Relaxed structures: Pm-3m ZrRh3(111) on P63/mmc Ru(0001)

1 cell of ZrRh3(111) on 4 of Ru(0001), with [01-1] along [11-20]; the film is strained by −2.7% and −2.7% in the plane and +1.7% along its normal. The learned potential PET-MAD placed the film on the substrate, for up to three pairs of terminations. DFT then relaxed up to 6 Å on each side of the interface, with the rest of the substrate held and the rest of the film rigid, and the same atoms of each slab alone.

The interface (18 Rh, 24 Ru and 6 Zr atoms), relaxed in r2SCAN+rVV10:
48
Lattice="5.3983 0 0 -2.6992 4.6751 0 0 0 38.4" pbc="T T F"
Ru 0.001 1.557 7.089
Ru 2.7 1.557 7.089
Ru -1.349 3.895 7.089
Ru 1.35 3.895 7.089
Ru 1.35 0.779 9.141
Ru 4.049 0.779 9.141
Ru 0 3.117 9.141
Ru 2.699 3.117 9.141
Ru -0.001 1.557 11.293
Ru 2.699 1.557 11.293
Ru -1.35 3.895 11.293
Ru 1.349 3.895 11.293
Ru 1.342 0.785 13.421
Ru 4.035 0.785 13.419
Ru -0.009 3.12 13.43
Ru 2.689 3.118 13.421
Ru -0.009 1.577 15.537
Ru -1.331 3.883 15.54
Ru 1.327 3.891 15.537
Ru 2.698 1.557 15.572
Ru 1.33 0.777 17.607
Ru 4.052 0.776 17.616
Ru 2.69 3.132 17.607
Ru -0.005 3.117 17.722
Rh 0.001 1.55 19.838
Rh -1.36 3.9 19.837
Rh 1.356 3.897 19.838
Zr 2.7 1.556 20.019
Rh 1.338 0.772 22.197
Rh 4.054 0.774 22.2
Zr -0.002 3.116 22.213
Rh 2.697 3.127 22.197
Rh -1.346 2.333 24.494
Rh 1.354 2.333 24.496
Zr -2.695 4.67 24.506
Rh 0.004 4.671 24.494
Rh 0.009 1.551 26.79
Zr 2.709 1.551 26.789
Rh -1.34 3.888 26.788
Rh 1.358 3.888 26.789
Rh 1.356 0.771 29.073
Rh 4.059 0.771 29.073
Zr 0.006 3.109 29.075
Rh 2.706 3.112 29.074
Rh -1.335 2.337 31.327
Rh 1.35 2.337 31.323
Zr -2.69 4.671 31.31
Rh 0.008 4.664 31.328

The strained slab of Pm-3m ZrRh3(111) alone (18 Rh and 6 Zr atoms), relaxed in r2SCAN+rVV10:
24
Lattice="5.3983 0 0 -2.6992 4.6751 0 0 0 25.6" pbc="T T F"
Rh -0.002 1.562 7.11
Zr 2.701 1.554 7.132
Rh -1.345 3.891 7.085
Rh 1.343 3.891 7.11
Rh 1.353 0.778 9.354
Rh 4.044 0.779 9.368
Zr -0.005 3.116 9.357
Rh 2.699 3.11 9.354
Rh 1.345 2.336 11.645
Rh 4.045 2.336 11.646
Rh -0.004 4.673 11.645
Zr 5.392 0 11.676
Rh 0 1.554 13.945
Zr 2.7 1.554 13.944
Rh -1.348 3.891 13.944
Rh 1.349 3.891 13.944
Rh 1.347 0.774 16.228
Rh 4.051 0.774 16.229
Zr -0.003 3.113 16.23
Rh 2.697 3.115 16.23
Rh -1.344 2.34 18.483
Rh 1.341 2.34 18.478
Zr -2.699 4.674 18.465
Rh 0 4.667 18.483
